Relaxed structures from a DFT study of these cases:
- Co on Si's site in MoSi2 (I4/mmm)
- Co on Mo's site in MoSi2 (I4/mmm)

They can include metastable forms and reference structures, such as a clean host or a free molecule. Learned potentials proposed many of the starting structures, and made any amorphous part.

A periodic cell (CoMo74Si150, net moment 1.8 μB), relaxed in r2SCAN:
225
Lattice="-16.0086 0 0 0 16.0086 0 -8.0043 8.0043 -11.7282" pbc="T T T"
Si -22.422 9.595 -10.454
Si -9.595 9.595 -10.454
Si -22.422 22.422 -10.454
Si -9.595 22.422 -10.454
Si -19.21 9.61 -10.438
Si -16.009 9.605 -10.441
Si -12.807 9.61 -10.438
Si -22.408 12.807 -10.438
Si -19.21 12.807 -10.442
Si -16.009 12.807 -10.441
Si -12.807 12.807 -10.442
Si -9.61 12.807 -10.438
Si -22.412 16.009 -10.441
Si -19.21 16.009 -10.441
Si -16.009 16.009 -10.441
Si -12.807 16.009 -10.441
Si -9.605 16.009 -10.441
Si -22.408 19.21 -10.438
Si -19.21 19.21 -10.442
Si -16.009 19.21 -10.441
Si -12.807 19.21 -10.442
Si -9.61 19.21 -10.438
Si -19.21 22.408 -10.438
Si -16.009 22.412 -10.441
Si -12.807 22.408 -10.438
Si -20.808 8.004 -9.113
Si -17.61 8.004 -9.106
Si -14.407 8.004 -9.106
Si -11.209 8.004 -9.113
Si -8.004 8.004 -9.096
Si -20.814 11.203 -9.108
Si -17.609 11.206 -9.107
Si -14.408 11.206 -9.107
Si -11.203 11.203 -9.108
Si -8.004 11.209 -9.113
Si -20.811 14.408 -9.107
Si -17.61 14.408 -9.107
Si -14.408 14.408 -9.107
Si -11.206 14.408 -9.107
Si -8.004 14.407 -9.106
Si -20.811 17.609 -9.107
Si -17.61 17.61 -9.107
Si -14.408 17.61 -9.107
Si -11.206 17.609 -9.107
Si -8.004 17.61 -9.106
Si -20.814 20.814 -9.108
Si -17.609 20.811 -9.107
Si -14.408 20.811 -9.107
Si -11.203 20.814 -9.108
Si -8.004 20.808 -9.113
Mo -19.212 6.404 -7.819
Mo -16.009 6.404 -7.819
Mo -12.805 6.404 -7.819
Mo -9.599 6.41 -7.833
Mo -6.41 6.41 -7.833
Mo -19.212 9.605 -7.819
Mo -16.009 9.605 -7.819
Mo -12.805 9.605 -7.819
Mo -9.599 9.599 -7.833
Mo -6.41 9.599 -7.833
Mo -19.212 12.806 -7.82
Mo -16.009 12.808 -7.817
Mo -12.806 12.806 -7.82
Mo -9.605 12.805 -7.819
Mo -6.404 12.805 -7.819
Mo -19.209 16.009 -7.817
Mo -16.009 16.009 -7.814
Mo -12.808 16.009 -7.817
Mo -9.605 16.009 -7.819
Mo -6.404 16.009 -7.819
Mo -19.212 19.212 -7.82
Mo -16.009 19.209 -7.817
Mo -12.806 19.212 -7.82
Mo -9.605 19.212 -7.819
Mo -6.404 19.212 -7.819
Si -17.61 4.802 -6.531
Si -14.407 4.802 -6.531
Si -11.205 4.804 -6.532
Si -8.004 4.801 -6.532
Si -4.804 4.804 -6.532
Si -17.61 8.004 -6.531
Si -14.408 8.004 -6.531
Si -11.208 8.004 -6.532
Si -8.004 8.004 -6.53
Si -4.801 8.004 -6.532
Si -17.61 11.206 -6.531
Si -14.407 11.206 -6.531
Si -11.205 11.205 -6.532
Si -8.004 11.208 -6.532
Si -4.804 11.205 -6.532
Si -17.61 14.407 -6.53
Si -14.407 14.407 -6.53
Si -11.206 14.407 -6.531
Si -8.004 14.408 -6.531
Si -4.802 14.407 -6.531
Si -17.61 17.61 -6.53
Si -14.407 17.61 -6.53
Si -11.206 17.61 -6.531
Si -8.004 17.61 -6.531
Si -4.802 17.61 -6.531
Si -19.21 6.403 -5.197
Si -16.009 6.403 -5.197
Si -12.807 6.403 -5.197
Si -9.606 6.403 -5.198
Si -6.403 6.403 -5.198
Si -19.21 9.606 -5.197
Si -16.009 9.605 -5.197
Si -12.807 9.606 -5.197
Si -9.606 9.606 -5.198
Si -6.403 9.606 -5.198
Si -19.209 12.808 -5.196
Si -16.009 12.805 -5.197
Si -12.808 12.808 -5.196
Si -9.606 12.807 -5.197
Si -6.403 12.807 -5.197
Si -19.212 16.009 -5.197
Si -16.009 16.009 -5.199
Si -12.805 16.009 -5.197
Si -9.605 16.009 -5.197
Si -6.403 16.009 -5.197
Si -19.209 19.209 -5.196
Si -16.009 19.212 -5.197
Si -12.808 19.209 -5.196
Si -9.606 19.21 -5.197
Si -6.403 19.21 -5.197
Mo -17.609 4.801 -3.91
Mo -14.408 4.801 -3.91
Mo -11.207 4.801 -3.908
Mo -8.004 4.804 -3.912
Mo -4.801 4.801 -3.908
Mo -17.609 8.004 -3.909
Mo -14.408 8.004 -3.909
Mo -11.205 8.004 -3.912
Mo -8.004 8.004 -3.915
Mo -4.804 8.004 -3.912
Mo -17.609 11.208 -3.91
Mo -14.408 11.208 -3.91
Mo -11.207 11.207 -3.908
Mo -8.004 11.205 -3.912
Mo -4.801 11.207 -3.908
Mo -17.603 14.414 -3.896
Mo -14.414 14.414 -3.896
Mo -11.208 14.408 -3.91
Mo -8.004 14.408 -3.909
Mo -4.801 14.408 -3.91
Mo -17.603 17.603 -3.896
Mo -14.414 17.603 -3.896
Mo -11.208 17.609 -3.91
Mo -8.004 17.609 -3.909
Mo -4.801 17.609 -3.91
Si -16.009 3.205 -2.615
Si -12.809 3.199 -2.62
Si -9.605 3.202 -2.621
Si -6.404 3.202 -2.621
Si -3.199 3.199 -2.62
Si -16.009 6.403 -2.622
Si -12.806 6.404 -2.621
Si -9.605 6.403 -2.622
Si -6.403 6.403 -2.622
Si -3.202 6.404 -2.621
Si -16.009 9.606 -2.622
Si -12.806 9.605 -2.621
Si -9.605 9.605 -2.622
Si -6.403 9.605 -2.622
Si -3.202 9.605 -2.621
Si -16.009 12.804 -2.615
Si -12.809 12.809 -2.62
Si -9.605 12.806 -2.621
Si -6.404 12.806 -2.621
Si -3.199 12.809 -2.62
Si -16.009 16.009 -2.632
Si -12.804 16.009 -2.615
Si -9.606 16.009 -2.622
Si -6.403 16.009 -2.622
Si -3.205 16.009 -2.615
Si -14.418 1.591 -1.274
Si -11.206 1.605 -1.29
Si -8.004 1.601 -1.287
Si -4.803 1.605 -1.29
Si -1.591 1.591 -1.274
Si -14.403 4.803 -1.29
Si -11.206 4.803 -1.286
Si -8.004 4.803 -1.287
Si -4.803 4.803 -1.286
Si -1.605 4.803 -1.29
Si -14.408 8.004 -1.287
Si -11.206 8.004 -1.287
Si -8.004 8.004 -1.288
Si -4.803 8.004 -1.287
Si -1.601 8.004 -1.287
Si -14.403 11.206 -1.29
Si -11.206 11.206 -1.286
Si -8.004 11.206 -1.287
Si -4.803 11.206 -1.286
Si -1.605 11.206 -1.29
Si -14.418 14.418 -1.274
Si -11.206 14.403 -1.29
Si -8.004 14.408 -1.287
Si -4.803 14.403 -1.29
Si -1.591 14.418 -1.274
Mo -12.816 0 0
Mo -9.614 0 0
Mo -6.394 0 0
Mo -3.192 0 0
Co 0 0 0
Mo -12.811 3.198 0
Mo -9.605 3.201 0
Mo -6.404 3.201 0
Mo -3.198 3.198 0
Mo 0 3.192 0
Mo -12.807 6.404 0
Mo -9.605 6.404 0
Mo -6.404 6.404 0
Mo -3.201 6.404 0
Mo 0 6.394 0
Mo -12.807 9.605 0
Mo -9.605 9.605 0
Mo -6.404 9.605 0
Mo -3.201 9.605 0
Mo 0 9.614 0
Mo -12.811 12.811 0
Mo -9.605 12.807 0
Mo -6.404 12.807 0
Mo -3.198 12.811 0
Mo 0 12.816 0

A periodic cell (CoMo75Si149, net moment 2.8 μB), relaxed in r2SCAN:
225
Lattice="-16.0086 0 0 0 16.0086 0 -8.0043 8.0043 -11.7282" pbc="T T T"
Mo -23.981 8.036 -11.703
Mo -20.804 8.005 -11.726
Mo -14.415 8.005 -11.726
Mo -11.238 8.036 -11.703
Mo -11.206 11.213 -11.726
Mo -8.004 11.213 -11.726
Mo -11.206 17.603 -11.726
Mo -8.004 17.603 -11.726
Mo -23.981 20.779 -11.703
Mo -20.804 20.811 -11.726
Mo -14.415 20.811 -11.726
Mo -11.238 20.779 -11.703
Si -9.605 22.412 -10.56
Si -22.416 9.601 -10.436
Si -19.212 9.603 -10.44
Si -16.006 9.603 -10.44
Si -12.803 9.601 -10.436
Si -9.605 9.601 -10.437
Si -22.414 12.805 -10.44
Si -19.211 12.806 -10.441
Si -16.008 12.806 -10.441
Si -12.805 12.805 -10.44
Si -9.605 12.805 -10.439
Si -22.414 16.011 -10.44
Si -19.211 16.01 -10.441
Si -16.008 16.01 -10.441
Si -12.805 16.011 -10.44
Si -9.605 16.01 -10.439
Si -22.416 19.214 -10.436
Si -19.212 19.212 -10.44
Si -16.006 19.212 -10.44
Si -12.803 19.214 -10.436
Si -9.605 19.214 -10.437
Si -22.416 22.412 -10.437
Si -19.212 22.412 -10.439
Si -16.007 22.412 -10.439
Si -12.803 22.412 -10.437
Si -20.813 8.004 -9.106
Si -17.609 8.004 -9.107
Si -14.405 8.004 -9.106
Si -11.197 7.995 -9.113
Si -8.013 7.995 -9.113
Si -20.813 11.204 -9.108
Si -17.609 11.204 -9.109
Si -14.406 11.204 -9.108
Si -11.205 11.204 -9.106
Si -8.005 11.204 -9.106
Si -20.813 14.408 -9.109
Si -17.609 14.408 -9.109
Si -14.406 14.408 -9.109
Si -11.206 14.408 -9.107
Si -8.005 14.408 -9.107
Si -20.813 17.611 -9.108
Si -17.609 17.612 -9.109
Si -14.406 17.611 -9.108
Si -11.205 17.612 -9.106
Si -8.005 17.612 -9.106
Si -20.813 20.812 -9.106
Si -17.609 20.811 -9.107
Si -14.405 20.812 -9.106
Si -11.197 20.82 -9.113
Si -8.013 20.82 -9.113
Mo -19.209 6.403 -7.817
Mo -16.009 6.403 -7.817
Mo -12.809 6.403 -7.813
Mo -9.605 6.403 -7.823
Mo -6.401 6.403 -7.813
Mo -19.21 9.604 -7.819
Mo -16.009 9.604 -7.819
Mo -12.809 9.608 -7.814
Mo -9.605 9.607 -7.813
Mo -6.401 9.608 -7.814
Mo -19.212 12.805 -7.825
Mo -16.006 12.805 -7.825
Mo -12.806 12.807 -7.819
Mo -9.605 12.808 -7.817
Mo -6.404 12.807 -7.819
Mo -19.212 16.011 -7.825
Mo -16.006 16.011 -7.825
Mo -12.806 16.008 -7.819
Mo -9.605 16.008 -7.817
Mo -6.404 16.008 -7.819
Mo -19.21 19.211 -7.819
Mo -16.009 19.211 -7.819
Mo -12.809 19.208 -7.814
Mo -9.605 19.208 -7.813
Mo -6.401 19.208 -7.814
Si -17.609 4.802 -6.529
Si -14.407 4.802 -6.529
Si -11.206 4.802 -6.532
Si -8.004 4.802 -6.532
Si -4.803 4.802 -6.529
Si -17.609 8.005 -6.529
Si -14.407 8.004 -6.529
Si -11.206 8.004 -6.532
Si -8.004 8.004 -6.532
Si -4.803 8.004 -6.529
Si -17.609 11.207 -6.531
Si -14.408 11.206 -6.53
Si -11.206 11.205 -6.529
Si -8.004 11.205 -6.529
Si -4.803 11.206 -6.53
Si -17.609 14.408 -6.542
Si -14.409 14.408 -6.531
Si -11.207 14.408 -6.529
Si -8.004 14.408 -6.529
Si -4.801 14.408 -6.531
Si -17.609 17.608 -6.531
Si -14.408 17.61 -6.53
Si -11.206 17.61 -6.529
Si -8.004 17.61 -6.529
Si -4.803 17.61 -6.53
Si -19.209 6.403 -5.197
Si -16.01 6.403 -5.197
Si -12.808 6.403 -5.197
Si -9.605 6.403 -5.202
Si -6.403 6.403 -5.197
Si -19.209 9.606 -5.197
Si -16.01 9.606 -5.197
Si -12.811 9.609 -5.196
Si -9.605 9.606 -5.197
Si -6.4 9.609 -5.196
Si -19.214 12.803 -5.199
Si -16.005 12.803 -5.199
Si -12.808 12.808 -5.197
Si -9.605 12.808 -5.197
Si -6.403 12.808 -5.197
Si -19.214 16.012 -5.199
Si -16.005 16.012 -5.199
Si -12.808 16.007 -5.197
Si -9.605 16.008 -5.197
Si -6.403 16.007 -5.197
Si -19.209 19.21 -5.197
Si -16.01 19.21 -5.197
Si -12.811 19.207 -5.196
Si -9.605 19.209 -5.197
Si -6.4 19.207 -5.196
Mo -17.609 14.408 -3.968
Mo -17.609 4.805 -3.909
Mo -14.408 4.803 -3.908
Mo -11.206 4.803 -3.908
Mo -8.004 4.803 -3.908
Mo -4.802 4.803 -3.908
Mo -17.609 8.002 -3.909
Mo -14.408 8.004 -3.908
Mo -11.206 8.004 -3.908
Mo -8.004 8.004 -3.908
Mo -4.802 8.004 -3.908
Mo -17.609 11.195 -3.918
Mo -14.41 11.208 -3.909
Mo -11.206 11.207 -3.908
Mo -8.004 11.207 -3.908
Mo -4.8 11.208 -3.909
Mo -14.397 14.408 -3.918
Mo -11.203 14.408 -3.909
Mo -8.007 14.408 -3.909
Mo -4.813 14.408 -3.918
Mo -17.609 17.62 -3.918
Mo -14.41 17.607 -3.909
Mo -11.206 17.609 -3.908
Mo -8.004 17.609 -3.908
Mo -4.8 17.607 -3.909
Si -16.014 3.194 -2.617
Si -12.809 3.2 -2.62
Si -9.605 3.2 -2.621
Si -6.401 3.2 -2.62
Si -3.196 3.194 -2.617
Si -16.01 6.403 -2.619
Si -12.808 6.403 -2.621
Si -9.605 6.403 -2.622
Si -6.402 6.403 -2.621
Si -3.201 6.403 -2.619
Si -16.014 9.613 -2.617
Si -12.809 9.607 -2.62
Si -9.605 9.606 -2.621
Si -6.401 9.607 -2.62
Si -3.196 9.613 -2.617
Si -16.047 12.845 -2.597
Si -12.814 12.813 -2.617
Si -9.605 12.808 -2.619
Si -6.396 12.813 -2.617
Si -3.164 12.845 -2.597
Si -16.047 15.971 -2.597
Si -12.814 16.003 -2.617
Si -9.605 16.007 -2.619
Si -6.396 16.003 -2.617
Si -3.164 15.971 -2.597
Co -1.601 14.408 -1.434
Si -14.412 1.596 -1.291
Si -11.209 1.598 -1.289
Si -8.002 1.598 -1.289
Si -4.798 1.596 -1.291
Si -1.601 1.57 -1.283
Si -14.411 4.8 -1.289
Si -11.207 4.801 -1.289
Si -8.003 4.801 -1.289
Si -4.8 4.8 -1.289
Si -1.601 4.799 -1.288
Si -14.411 8.007 -1.289
Si -11.207 8.005 -1.289
Si -8.003 8.005 -1.289
Si -4.8 8.007 -1.289
Si -1.601 8.008 -1.288
Si -14.412 11.211 -1.291
Si -11.209 11.209 -1.289
Si -8.002 11.209 -1.289
Si -4.798 11.211 -1.291
Si -1.601 11.237 -1.283
Si -14.439 14.408 -1.283
Si -11.209 14.408 -1.288
Si -8.001 14.408 -1.288
Si -4.771 14.408 -1.283
Mo -9.605 0 0.001
Mo -12.806 3.203 0
Mo -9.605 3.201 -0.001
Mo -6.404 3.203 0
Mo -12.807 6.403 -0.001
Mo -9.605 6.403 -0.002
Mo -6.403 6.403 -0.001
Mo -3.202 6.403 0.001
Mo 0 6.403 0.001
Mo -12.806 9.604 0
Mo -9.605 9.606 -0.001
Mo -6.404 9.604 0
Mo -9.605 12.807 0.001
